Relaxed structures from a DFT study of Cl on O's site in amorphous In-Ga oxide (In:Ga = 3:1)

They can include metastable forms and reference structures, such as a clean host or a free molecule. Learned potentials proposed many of the starting structures, and made any amorphous part.

A periodic cell (ClGa18In54O107, charge +1), relaxed in r2SCAN:
180
Lattice="13.3473 0 0 0 13.3473 0 0 0 13.3473" pbc="T T T"
O 8.518 3.146 0.077
In 5.809 9.939 0.082
In 8.622 12.21 0.074
O 3.663 4.788 0.281
In 7.959 6.994 0.279
O 10.377 0.115 0.41
Ga 5.546 5.088 0.495
O 7.374 0.538 0.617
O 4.343 0.575 0.813
In 3.794 2.65 0.841
O 1.903 1.587 0.854
O 5.841 3.307 0.899
In 10.425 9.764 0.909
In 0.285 10.891 0.903
In 1.876 5.749 1.112
O 9.439 5.949 1.241
In 2.991 8.992 1.175
O 0.001 6.797 1.318
O 11.58 3.831 1.425
In 0.102 2.489 1.545
O 6.356 6.35 1.56
O 6.6 11.258 1.618
In 2.584 13.066 1.648
O 8.876 8.571 1.737
In 7.492 2.3 1.917
O 9.469 11.482 1.898
O 4.991 9.127 1.977
O 3.168 11.046 1.983
O 3.09 7.077 2.196
O 1.217 9.355 2.243
O 11.956 10.054 2.284
Ga 10.424 13.256 2.293
O 11.864 1.289 2.465
O 1.047 4.346 2.453
O 0.75 12.231 2.51
Ga 9.532 7.052 2.732
In 12.469 5.293 2.768
O 9.132 1.102 2.938
In 8.022 10.273 2.876
O 3.701 2.934 2.975
In 12.913 8.25 2.957
In 5 11.115 2.988
O 8.454 3.772 3.113
In 5.632 7.456 3.141
In 10.4 2.765 3.25
O 11.275 6.963 3.181
O 1.082 1.8 3.417
O 3.996 13.164 3.473
O 6.396 1.467 3.576
O 11.35 12.444 3.736
Ga 4.589 1.569 3.756
In 1.797 10.777 3.783
In 13.161 0.294 3.891
O 8.19 6.828 3.947
Ga 7.541 5.096 4.007
O 6.706 9.117 4
O 5.744 5.478 4.126
In 2.02 3.429 4.238
O 11.866 3.868 4.162
O 0.41 6.663 4.242
In 2.46 7.073 4.157
Ga 11.605 10.742 4.242
O 8.02 11.657 4.436
Cl 9.952 9.124 4.539
O 13.086 9.745 4.653
O 3.891 10.856 4.746
O 4.347 7.693 4.906
In 7.345 0.261 4.989
O 2.135 9.023 5.097
O 1.525 12.46 5.122
O 2.752 5.245 5.186
O 3.898 1.664 5.548
O 10.123 2.276 5.64
O 8.084 4.726 5.723
In 3.643 12.823 5.652
O 12.537 0.861 5.837
In 7.444 8.328 5.78
Ga 3.991 9.333 5.796
Ga 9.154 11.307 5.86
In 4.731 5.71 5.957
In 12.037 3.19 6.136
O 0.773 3.592 6.092
O 10.992 11.235 6.114
Ga 8.583 3.076 6.195
In 0.388 5.767 6.207
Ga 0.684 9.208 6.229
O 5.716 12.746 6.158
O 7.157 1.902 6.425
O 11.682 5.421 6.538
O 8.825 13.025 6.463
O 5.726 9.55 6.581
In 10.717 0.435 6.769
O 6.3 6.926 6.875
In 0.51 12.737 6.913
O 8.285 10.085 6.957
In 4.983 2.285 7.192
O 8.969 7.238 7.199
O 0.482 7.678 7.173
O 0.366 10.621 7.337
O 5.472 4.306 7.439
Ga 10.712 6.583 7.514
In 6.51 11.331 7.506
In 7.708 5.518 7.638
O 3.316 9.365 7.574
O 2.753 12.414 7.744
O 3.809 6.508 7.81
O 8.675 3.588 8.002
O 0.995 1.074 8.071
O 11.257 8.333 8.097
In 11.76 10.625 8.099
O 0.888 5.236 8.205
In 5.134 8.304 8.234
O 12.051 12.744 8.16
O 11.987 2.703 8.257
In 1.258 3.196 8.309
In 7.767 1.485 8.524
O 3.221 2.264 8.626
O 9.791 1.08 8.652
In 8.976 8.909 8.657
Ga 3.257 10.84 8.686
Ga 2.258 6.276 8.785
O 5.773 1.407 8.893
O 5.055 11.146 9.033
O 7.478 12.587 9.001
Ga 2.499 0.441 9.064
O 10.332 5.585 9.101
In 13.064 7.998 9.211
O 6.962 8.88 9.217
In 4.943 5.292 9.318
In 10.339 3.399 9.399
O 10.049 10.715 9.36
In 12.701 0.951 9.506
O 7.048 5.932 9.603
O 1.634 7.628 9.806
In 9.552 12.681 9.847
O 2.95 4.928 9.904
O 12.681 9.961 10.074
O 4.643 7.509 10.201
O 0.544 2.615 10.349
O 2.488 10.346 10.26
In 5.762 12.624 10.341
O 8.464 2.785 10.447
O 1.021 13.135 10.395
O 3.699 0.157 10.453
In 4.547 2.145 10.516
O 9.596 8.164 10.517
O 5.539 3.916 10.741
Ga 10.449 6.533 10.697
O 11.274 0.202 10.827
O 12.274 6.9 10.874
In 6.639 7.683 10.879
In 7.528 4.519 11.15
In 2.884 8.439 11.233
In 10.875 9.749 11.229
In 0.861 11.157 11.293
O 11.185 3.669 11.453
O 8.477 13.066 11.526
O 6.021 1.046 11.662
Ga 12.894 3.156 11.814
In 2.401 4.579 11.814
O 9.266 5.703 11.873
O 3.099 2.543 12.008
In 1.741 0.862 12.145
In 8.076 1.612 12.14
O 5.884 11.742 12.323
O 6.524 5.869 12.395
O 1.925 6.685 12.471
Ga 11.764 0.006 12.582
O 7.183 8.627 12.606
O 9.524 10.569 12.557
O 12.428 11.59 12.633
In 13.29 7.573 12.659
O 1.115 9.421 12.715
O 12.954 1.476 12.783
O 4.062 9.034 12.769
O 0.658 4.141 12.911
O 11.523 8.637 12.916
O 1.702 12.282 13.084
Ga 5.742 0.009 13.229
In 10.184 4.38 13.32

A periodic cell (ClGa18In54O107, charge +1), relaxed in HSE06:
180
Lattice="13.3473 0 0 0 13.3473 0 0 0 13.3473" pbc="T T T"
O 8.554 3.086 0.127
In 5.799 9.93 0.108
In 8.692 12.242 0.064
O 3.656 4.762 0.29
In 7.92 6.99 0.287
O 10.445 0.087 0.417
Ga 5.542 5.066 0.502
O 7.381 0.513 0.621
O 4.347 0.568 0.812
O 1.91 1.576 0.879
In 3.798 2.634 0.863
O 5.84 3.29 0.915
In 10.419 9.755 0.902
In 0.297 10.887 0.904
In 1.862 5.755 1.097
O 9.427 5.962 1.195
In 3.011 8.974 1.214
O 13.343 6.798 1.302
O 11.574 3.838 1.4
In 0.107 2.487 1.545
O 6.317 6.36 1.544
In 2.607 13.043 1.647
O 8.867 8.58 1.721
O 6.569 11.232 1.656
In 7.502 2.27 1.937
O 9.462 11.479 1.887
O 4.996 9.098 2.01
O 3.174 11.027 2.006
O 3.041 7.069 2.196
O 1.218 9.362 2.23
O 11.961 10.036 2.256
Ga 10.459 13.257 2.294
O 1.033 4.351 2.426
O 11.887 1.3 2.462
O 0.775 12.232 2.505
In 12.459 5.295 2.737
Ga 9.536 7.055 2.697
O 9.174 1.116 2.902
In 12.92 8.245 2.94
In 8.031 10.293 2.889
O 3.704 2.901 2.996
In 4.99 11.095 3.008
O 8.445 3.755 3.119
O 11.281 6.965 3.136
In 10.404 2.778 3.207
In 5.694 7.454 3.173
O 1.052 1.837 3.435
O 4.002 13.146 3.479
O 6.413 1.431 3.601
O 11.395 12.418 3.699
Ga 4.603 1.542 3.775
In 1.793 10.776 3.783
In 13.17 0.298 3.882
O 8.196 6.806 3.897
Ga 7.557 5.087 4.016
O 6.746 9.11 4.022
O 11.823 3.904 4.14
O 5.764 5.492 4.138
In 2.009 3.458 4.209
O 0.417 6.666 4.243
In 2.462 7.075 4.157
Ga 11.602 10.723 4.242
Cl 9.94 9.11 4.506
O 8.044 11.665 4.458
O 13.09 9.729 4.629
O 3.897 10.846 4.759
O 4.344 7.694 4.903
In 7.333 0.24 5.044
O 2.132 9.026 5.095
O 1.536 12.448 5.125
O 2.768 5.243 5.161
O 3.934 1.614 5.57
O 10.117 2.32 5.664
O 8.076 4.728 5.738
In 3.648 12.801 5.662
O 12.525 0.838 5.816
In 7.436 8.375 5.823
Ga 3.986 9.325 5.804
In 4.733 5.722 5.948
Ga 9.179 11.329 5.882
In 12.014 3.249 6.109
O 0.747 3.613 6.072
O 11.001 11.161 6.097
Ga 8.568 3.084 6.228
In 0.389 5.792 6.212
Ga 0.67 9.214 6.217
O 5.724 12.707 6.178
O 7.162 1.893 6.454
O 11.695 5.448 6.549
O 8.884 13.05 6.461
O 5.721 9.547 6.605
In 10.723 0.553 6.836
O 6.305 6.935 6.867
In 0.483 12.747 6.885
O 8.285 10.109 6.976
In 4.97 2.288 7.201
O 8.973 7.26 7.215
O 0.475 7.694 7.177
O 0.343 10.636 7.31
O 5.428 4.301 7.408
Ga 10.72 6.606 7.528
In 6.501 11.32 7.54
In 7.718 5.552 7.632
O 3.324 9.363 7.579
O 2.762 12.408 7.748
O 3.823 6.508 7.826
O 8.642 3.613 8.029
O 0.99 1.06 8.058
O 11.266 8.341 8.109
In 11.751 10.643 8.091
O 12.033 12.759 8.144
O 11.881 2.635 8.191
O 0.954 5.223 8.169
In 5.127 8.297 8.245
In 1.272 3.184 8.265
In 7.737 1.491 8.555
O 3.204 2.261 8.626
O 9.734 1.081 8.704
In 8.973 8.923 8.675
Ga 3.255 10.836 8.688
Ga 2.271 6.288 8.81
O 5.759 1.437 8.894
O 7.448 12.585 9.032
Ga 2.497 0.435 9.06
O 10.344 5.585 9.096
O 5.052 11.12 9.053
In 13.07 8.032 9.218
O 6.965 8.855 9.222
In 4.934 5.258 9.286
In 10.32 3.4 9.403
O 10.047 10.727 9.357
In 12.711 0.947 9.498
O 7.001 5.946 9.582
O 1.629 7.638 9.816
O 2.969 4.96 9.938
In 9.542 12.679 9.864
O 12.672 9.983 10.061
O 4.616 7.557 10.211
O 0.478 2.654 10.264
O 2.473 10.352 10.257
O 3.721 0.147 10.425
In 5.738 12.591 10.366
O 1.043 13.164 10.411
In 4.545 2.126 10.529
O 8.444 2.807 10.473
O 9.619 8.169 10.508
O 5.538 3.898 10.708
Ga 10.456 6.533 10.689
O 11.299 0.176 10.809
O 12.275 6.922 10.869
In 6.588 7.687 10.884
In 7.513 4.547 11.102
In 10.884 9.74 11.221
In 2.865 8.463 11.255
In 0.868 11.169 11.296
O 11.179 3.655 11.441
O 8.506 13.106 11.543
O 6.012 1.022 11.671
Ga 12.896 3.163 11.78
In 2.417 4.573 11.825
O 9.266 5.676 11.836
O 3.087 2.522 12.003
In 8.032 1.632 12.147
In 1.748 0.85 12.18
O 5.869 11.723 12.339
O 6.523 5.843 12.396
O 1.918 6.682 12.478
O 9.561 10.59 12.547
Ga 11.8 0.008 12.56
O 7.144 8.608 12.608
O 12.486 11.611 12.632
In 13.288 7.584 12.654
O 1.1 9.424 12.684
O 12.984 1.483 12.75
O 4.038 9.055 12.798
O 0.666 4.133 12.87
O 11.53 8.654 12.907
O 1.738 12.278 13.09
Ga 5.753 13.331 13.246
In 10.162 4.366 13.299

A periodic cell (Ga18In54O108), relaxed in r2SCAN:
180
Lattice="13.3473 0 0 0 13.3473 0 0 0 13.3473" pbc="T T T"
In 10.175 4.418 0.004
In 8.51 12.135 0.119
O 10.258 0.214 0.32
O 3.657 4.847 0.29
In 7.977 7.031 0.305
Ga 5.546 5.146 0.514
O 7.329 0.586 0.593
O 4.361 0.637 0.812
In 3.78 2.698 0.831
O 1.883 1.628 0.851
O 5.818 3.37 0.928
In 10.406 9.777 0.882
In 0.292 10.954 0.876
In 1.902 5.814 1.149
In 3.064 9.093 1.236
O 6.921 11.124 1.234
O 9.454 5.987 1.283
O 0.024 6.844 1.339
In 0.087 2.531 1.549
O 11.571 3.875 1.452
O 6.347 6.425 1.57
In 2.599 13.126 1.641
O 8.914 8.583 1.771
In 7.443 2.326 1.901
O 9.551 11.552 1.911
O 5.063 9.276 2.002
O 3.266 11.147 1.999
O 3.131 7.15 2.249
O 1.26 9.439 2.248
O 11.983 10.065 2.187
Ga 10.407 13.297 2.236
O 11.851 1.294 2.424
O 1.031 4.397 2.461
O 0.774 12.261 2.498
O 9.108 1.163 2.836
In 12.455 5.333 2.821
Ga 9.58 7.112 2.77
In 8.043 10.319 2.903
O 3.643 3.027 2.952
O 8.46 3.827 3.022
In 12.973 8.288 2.953
In 5.109 11.28 3.01
In 5.547 7.528 3.128
In 10.384 2.779 3.25
O 11.312 7.065 3.241
O 1.023 1.845 3.43
O 3.924 13.286 3.492
O 6.339 1.653 3.62
O 11.348 12.477 3.749
Ga 4.529 1.68 3.761
In 1.856 10.848 3.777
In 13.142 0.291 3.887
O 6.873 11.784 3.91
Ga 7.589 5.119 4.004
O 6.855 8.953 3.971
Ga 11.425 10.68 3.982
O 5.807 5.588 4.133
O 8.445 6.761 4.134
O 11.847 3.872 4.189
In 2.448 7.093 4.216
In 1.986 3.458 4.256
O 0.414 6.648 4.261
O 9.7 9.988 4.284
O 12.858 9.681 4.637
O 3.847 10.915 4.76
In 7.124 0.223 4.935
O 4.311 7.734 4.94
O 2.047 9.075 5.072
O 1.475 12.501 5.123
O 2.78 5.245 5.198
O 3.836 1.765 5.552
O 10.11 2.176 5.57
O 7.98 4.592 5.717
In 7.549 8.175 5.724
In 3.571 12.889 5.652
O 12.496 0.841 5.847
Ga 3.966 9.39 5.801
Ga 9.324 10.956 5.805
O 8.772 12.697 5.883
In 4.76 5.7 5.961
O 0.746 3.587 6.107
Ga 8.598 2.978 6.177
In 12.018 3.074 6.152
In 0.341 5.742 6.227
Ga 0.542 9.206 6.153
O 11.048 11.278 6.307
O 5.569 12.891 6.324
O 7.196 1.796 6.458
O 5.732 9.556 6.535
In 10.637 0.163 6.565
O 11.662 5.349 6.569
O 6.327 6.896 6.886
O 8.29 9.936 6.904
In 0.491 12.721 6.938
O 0.437 7.673 7.135
In 5.014 2.222 7.191
O 8.985 7.146 7.203
O 0.393 10.583 7.334
In 6.484 11.321 7.435
O 5.499 4.268 7.451
Ga 10.725 6.541 7.533
In 7.7 5.431 7.635
O 3.328 9.34 7.582
O 3.851 6.484 7.815
O 2.695 12.408 7.763
O 8.743 3.537 7.974
O 0.992 1.107 8.058
O 11.248 8.292 8.116
O 0.915 5.245 8.216
In 5.17 8.307 8.206
In 11.819 10.638 8.185
O 12.114 12.74 8.205
O 11.953 2.717 8.301
In 1.292 3.206 8.316
O 9.728 0.811 8.388
In 7.791 1.499 8.57
O 3.239 2.266 8.628
In 9.002 8.852 8.64
Ga 3.244 10.827 8.675
Ga 2.304 6.268 8.784
O 5.792 1.404 8.924
O 7.465 12.534 8.918
O 5.043 11.132 8.999
Ga 2.472 0.45 9.07
O 10.359 5.588 9.141
In 13.086 7.974 9.192
O 6.993 8.83 9.2
In 4.986 5.272 9.337
In 10.364 3.467 9.428
O 10.05 10.666 9.373
In 12.661 0.98 9.477
O 7.113 5.823 9.632
O 1.666 7.628 9.786
In 9.511 12.622 9.821
O 2.98 4.929 9.923
O 12.699 9.931 10.099
O 4.688 7.491 10.195
O 2.495 10.34 10.268
In 5.751 12.645 10.275
O 0.548 2.63 10.355
O 8.532 2.687 10.406
O 0.989 13.157 10.397
O 3.676 0.18 10.451
In 4.542 2.154 10.524
O 9.583 8.136 10.523
Ga 10.472 6.534 10.734
O 11.163 0.317 10.796
O 5.557 3.906 10.78
In 6.719 7.595 10.843
O 12.301 6.904 10.877
In 2.917 8.429 11.222
In 10.863 9.717 11.222
In 7.553 4.408 11.277
In 0.87 11.179 11.289
O 11.188 3.718 11.48
O 8.386 12.943 11.498
O 6.065 1.082 11.612
Ga 12.891 3.176 11.815
In 2.385 4.61 11.828
O 9.277 5.721 11.9
O 3.09 2.573 12.016
In 1.705 0.899 12.139
In 8.206 1.513 12.148
O 5.676 11.786 12.237
O 6.55 5.865 12.42
Ga 11.687 0.051 12.542
O 1.919 6.713 12.477
O 7.217 8.603 12.541
O 9.56 10.596 12.538
O 12.419 11.664 12.61
In 13.298 7.612 12.666
O 1.083 9.475 12.721
O 12.922 1.495 12.771
O 4.063 8.979 12.799
O 0.647 4.159 12.92
O 11.492 8.601 12.908
Ga 5.708 0.057 13.144
O 1.716 12.316 13.081
O 8.43 3.256 13.233
In 5.828 9.943 13.303

A periodic cell (Ga18In54O108), relaxed in HSE06:
180
Lattice="13.3473 0 0 0 13.3473 0 0 0 13.3473" pbc="T T T"
In 8.55 12.144 0.12
O 10.303 0.19 0.324
O 3.647 4.829 0.305
In 7.94 7.024 0.313
Ga 5.541 5.131 0.523
O 7.33 0.585 0.593
O 4.364 0.637 0.819
O 1.884 1.626 0.881
In 3.777 2.689 0.86
In 10.403 9.763 0.859
In 0.314 10.961 0.876
O 5.808 3.364 0.964
In 1.898 5.836 1.139
O 6.993 11.081 1.175
O 9.419 5.982 1.264
O 0.03 6.855 1.328
In 3.084 9.096 1.271
O 11.563 3.889 1.435
In 0.083 2.535 1.552
O 6.301 6.449 1.557
In 2.618 13.114 1.645
O 8.926 8.579 1.763
In 7.435 2.305 1.925
O 9.578 11.543 1.908
O 5.079 9.286 2.023
O 3.274 11.141 2.025
O 11.994 10.044 2.145
Ga 10.434 13.303 2.225
O 3.099 7.161 2.255
O 1.267 9.453 2.251
O 11.868 1.31 2.425
O 1.023 4.413 2.437
O 0.795 12.266 2.502
O 9.14 1.184 2.792
In 12.45 5.331 2.809
Ga 9.582 7.102 2.752
In 12.985 8.282 2.941
In 8.05 10.325 2.883
O 3.637 2.997 2.983
O 8.445 3.815 3.029
In 5.574 7.541 3.148
In 5.088 11.261 3.054
In 10.382 2.788 3.236
O 11.322 7.059 3.193
O 0.987 1.889 3.45
O 3.913 13.273 3.512
O 6.34 1.615 3.637
O 11.388 12.469 3.712
Ga 4.53 1.657 3.791
In 1.852 10.854 3.786
O 6.866 11.798 3.843
In 13.153 0.302 3.884
Ga 11.418 10.673 3.902
Ga 7.604 5.117 4.022
O 6.891 8.948 3.979
O 5.831 5.619 4.147
O 8.469 6.751 4.132
In 1.967 3.497 4.231
O 11.812 3.893 4.183
In 2.442 7.097 4.221
O 0.417 6.642 4.266
O 9.706 10.017 4.272
O 12.821 9.667 4.615
O 3.831 10.901 4.779
O 4.299 7.743 4.934
In 7.093 0.186 4.966
O 2.023 9.076 5.071
O 1.483 12.501 5.131
O 2.806 5.247 5.17
O 3.887 1.706 5.594
O 10.105 2.184 5.584
O 7.97 4.576 5.731
In 7.553 8.174 5.735
In 3.579 12.868 5.677
O 12.482 0.833 5.835
Ga 3.955 9.38 5.819
Ga 9.333 10.964 5.801
O 8.786 12.706 5.83
In 4.763 5.714 5.958
In 12.009 3.078 6.139
O 0.727 3.608 6.091
Ga 0.503 9.207 6.135
Ga 8.587 2.963 6.194
In 0.321 5.755 6.239
O 5.584 12.799 6.321
O 11.021 11.313 6.359
O 7.188 1.78 6.473
In 10.63 0.171 6.572
O 11.663 5.356 6.585
O 5.726 9.537 6.55
O 6.335 6.892 6.88
O 8.294 9.935 6.893
In 0.485 12.731 6.928
O 0.408 7.683 7.134
In 5.013 2.251 7.217
O 8.984 7.143 7.21
O 0.362 10.59 7.307
O 5.477 4.281 7.44
Ga 10.726 6.548 7.545
In 6.479 11.28 7.48
In 7.703 5.436 7.633
O 3.332 9.335 7.592
O 3.87 6.485 7.834
O 2.694 12.402 7.775
O 1 1.111 8.049
O 8.725 3.537 7.985
O 11.244 8.289 8.128
O 0.982 5.235 8.185
In 5.171 8.297 8.212
In 11.818 10.676 8.202
O 12.144 12.759 8.21
O 11.893 2.691 8.278
In 1.302 3.201 8.292
O 9.687 0.756 8.381
In 7.784 1.491 8.578
O 3.232 2.279 8.642
In 9.01 8.857 8.633
Ga 3.236 10.82 8.684
Ga 2.323 6.279 8.81
O 5.796 1.425 8.923
O 5.033 11.102 9.021
O 7.434 12.511 8.956
Ga 2.47 0.454 9.074
O 10.364 5.585 9.143
In 13.091 8.006 9.192
O 7.004 8.812 9.186
In 4.991 5.256 9.334
In 10.355 3.477 9.43
O 10.046 10.671 9.377
In 12.667 0.995 9.47
O 7.095 5.824 9.626
O 1.664 7.641 9.791
In 9.499 12.614 9.843
O 3.006 4.971 9.967
O 12.689 9.947 10.093
O 4.687 7.526 10.204
O 0.51 2.663 10.304
O 2.475 10.34 10.272
In 5.724 12.622 10.287
O 3.706 0.174 10.418
O 8.527 2.688 10.404
O 1.015 13.19 10.418
In 4.545 2.142 10.534
O 9.585 8.133 10.507
Ga 10.478 6.536 10.728
O 11.183 0.3 10.779
O 5.572 3.886 10.757
In 6.711 7.594 10.828
O 12.303 6.931 10.867
In 2.914 8.442 11.236
In 10.861 9.693 11.205
In 7.556 4.414 11.267
In 0.876 11.197 11.297
O 11.185 3.716 11.476
O 8.412 12.967 11.523
O 6.055 1.064 11.617
Ga 12.892 3.187 11.792
In 2.397 4.601 11.844
O 9.283 5.709 11.88
O 3.085 2.553 12.022
In 8.155 1.526 12.14
In 1.697 0.9 12.178
O 5.656 11.784 12.245
O 6.549 5.837 12.429
Ga 11.706 0.055 12.523
O 1.916 6.719 12.482
O 7.189 8.576 12.533
O 9.607 10.62 12.522
O 12.478 11.696 12.614
O 12.939 1.506 12.75
In 13.299 7.628 12.661
O 1.062 9.489 12.71
O 4.04 9.016 12.821
O 0.654 4.157 12.891
O 11.486 8.594 12.889
O 1.751 12.324 13.094
Ga 5.711 0.045 13.156
O 8.419 3.257 13.213
In 10.156 4.413 13.34
In 5.829 9.942 13.296

A periodic cell (ClGa18In54O107, charge -1), relaxed in r2SCAN:
180
Lattice="13.3473 0 0 0 13.3473 0 0 0 13.3473" pbc="T T T"
In 5.802 9.909 0.018
In 8.359 12.02 0.047
O 10.216 0.337 0.185
O 3.652 4.838 0.261
In 7.916 7.071 0.343
O 7.381 0.594 0.543
Ga 5.527 5.141 0.502
O 4.378 0.626 0.806
O 1.89 1.583 0.804
In 3.766 2.682 0.795
O 5.81 3.363 0.899
In 10.393 9.787 0.914
In 0.277 10.932 0.87
In 1.936 5.811 1.128
In 3.036 9.065 1.244
O 9.356 5.972 1.256
O 0.098 6.84 1.301
O 6.951 11.017 1.32
O 11.569 3.837 1.406
In 0.095 2.488 1.484
O 6.27 6.45 1.553
In 2.591 13.101 1.616
O 9.555 11.626 1.796
In 7.429 2.32 1.87
O 8.921 8.615 1.851
O 5.016 9.249 2.028
O 3.226 11.124 1.99
O 1.22 9.415 2.209
Ga 10.383 13.304 2.163
O 11.836 1.254 2.345
O 3.131 7.131 2.251
O 11.906 10.032 2.316
O 1.065 4.366 2.419
O 0.755 12.257 2.47
O 9.109 1.173 2.783
In 12.511 5.261 2.756
Ga 9.562 7.084 2.765
O 3.615 3.029 2.908
O 11.34 6.927 2.916
In 12.931 8.269 2.949
O 8.443 3.807 3.018
In 5.06 11.248 2.999
In 8.113 10.461 3.075
In 10.369 2.778 3.209
In 5.589 7.525 3.169
O 0.978 1.845 3.396
O 3.866 13.305 3.473
O 6.315 1.712 3.614
Ga 4.503 1.687 3.723
O 11.321 12.452 3.692
In 13.106 0.283 3.848
In 1.78 10.821 3.788
O 6.745 11.928 3.865
Ga 7.555 5.071 4.013
O 6.837 8.997 3.999
O 5.772 5.524 4.129
O 8.348 6.736 4.063
In 1.982 3.425 4.247
O 11.848 3.836 4.151
O 0.394 6.667 4.239
In 2.459 7.066 4.21
Ga 11.531 10.707 4.203
O 13.178 9.911 4.593
O 3.799 10.918 4.758
O 4.339 7.705 4.948
In 7.049 0.287 4.97
Cl 10.605 8.563 5.054
O 2.126 9.004 5.102
O 1.444 12.529 5.113
O 2.747 5.228 5.202
O 3.791 1.804 5.512
Ga 9.148 10.991 5.485
O 10.066 2.187 5.563
In 3.524 12.902 5.623
O 8.004 4.609 5.735
In 7.561 8.206 5.74
O 12.431 0.824 5.81
Ga 3.978 9.384 5.793
In 4.748 5.689 5.964
O 8.663 12.738 5.955
In 11.99 3.059 6.121
O 0.716 3.572 6.085
O 10.951 11.262 6.102
Ga 8.571 2.981 6.216
In 0.319 5.74 6.201
Ga 0.638 9.205 6.179
O 5.497 12.939 6.351
In 10.551 0.163 6.527
O 7.145 1.835 6.49
O 11.637 5.358 6.52
O 5.723 9.579 6.551
O 6.317 6.904 6.882
O 8.306 10.002 6.867
In 0.428 12.701 6.908
O 0.414 7.672 7.128
In 4.972 2.21 7.175
O 8.95 7.143 7.242
O 0.334 10.574 7.342
In 6.494 11.361 7.413
O 5.467 4.262 7.456
Ga 10.716 6.57 7.485
O 3.329 9.361 7.59
In 7.678 5.438 7.652
O 3.836 6.49 7.808
O 2.656 12.396 7.761
O 0.921 1.076 8.024
O 8.692 3.534 8.019
In 11.713 10.578 8.064
O 11.996 12.693 8.127
O 0.894 5.236 8.187
In 5.155 8.3 8.206
O 11.233 8.296 8.154
O 11.931 2.717 8.271
In 1.241 3.188 8.285
O 9.697 0.846 8.383
In 7.749 1.517 8.636
O 3.182 2.234 8.588
In 8.958 8.884 8.613
Ga 3.256 10.847 8.688
Ga 2.285 6.253 8.762
O 5.735 1.384 8.907
O 7.461 12.549 8.908
Ga 2.398 0.437 9.044
O 5.046 11.197 9.012
O 10.396 5.582 9.094
In 13.078 7.995 9.199
O 6.964 8.828 9.204
In 4.977 5.266 9.348
In 12.592 0.945 9.422
In 10.348 3.464 9.425
O 10.027 10.655 9.352
O 7.109 5.777 9.654
O 1.659 7.622 9.764
In 9.488 12.612 9.772
O 2.961 4.912 9.895
O 12.655 9.943 10.073
O 4.695 7.465 10.202
O 0.529 2.591 10.303
O 2.496 10.326 10.265
In 5.809 12.633 10.318
O 0.865 13.099 10.358
O 3.498 0.209 10.515
In 4.499 2.131 10.503
O 8.573 2.615 10.468
O 9.528 8.124 10.503
Ga 10.443 6.53 10.682
O 11.111 0.338 10.783
O 5.535 3.878 10.774
In 6.752 7.554 10.832
O 12.268 6.925 10.876
In 2.915 8.41 11.213
In 10.839 9.685 11.215
In 7.528 4.298 11.332
In 0.828 11.139 11.254
O 5.992 1.037 11.54
O 11.177 3.638 11.471
O 8.357 12.93 11.459
Ga 12.895 3.129 11.777
In 2.363 4.607 11.802
O 9.287 5.666 11.835
O 3.069 2.59 12.003
In 1.763 0.827 12.064
In 8.71 1.434 12.274
O 5.81 11.775 12.31
O 6.571 5.829 12.426
O 1.927 6.701 12.433
Ga 11.718 0.038 12.506
O 7.18 8.597 12.534
O 9.529 10.545 12.532
O 12.37 11.648 12.643
O 12.955 1.457 12.733
In 13.289 7.601 12.662
O 1.055 9.461 12.683
O 4.034 8.993 12.803
O 0.622 4.138 12.884
O 11.504 8.633 12.932
O 1.699 12.273 13.047
Ga 5.747 0.133 13.114
O 8.475 3.239 13.25
In 10.184 4.469 13.336
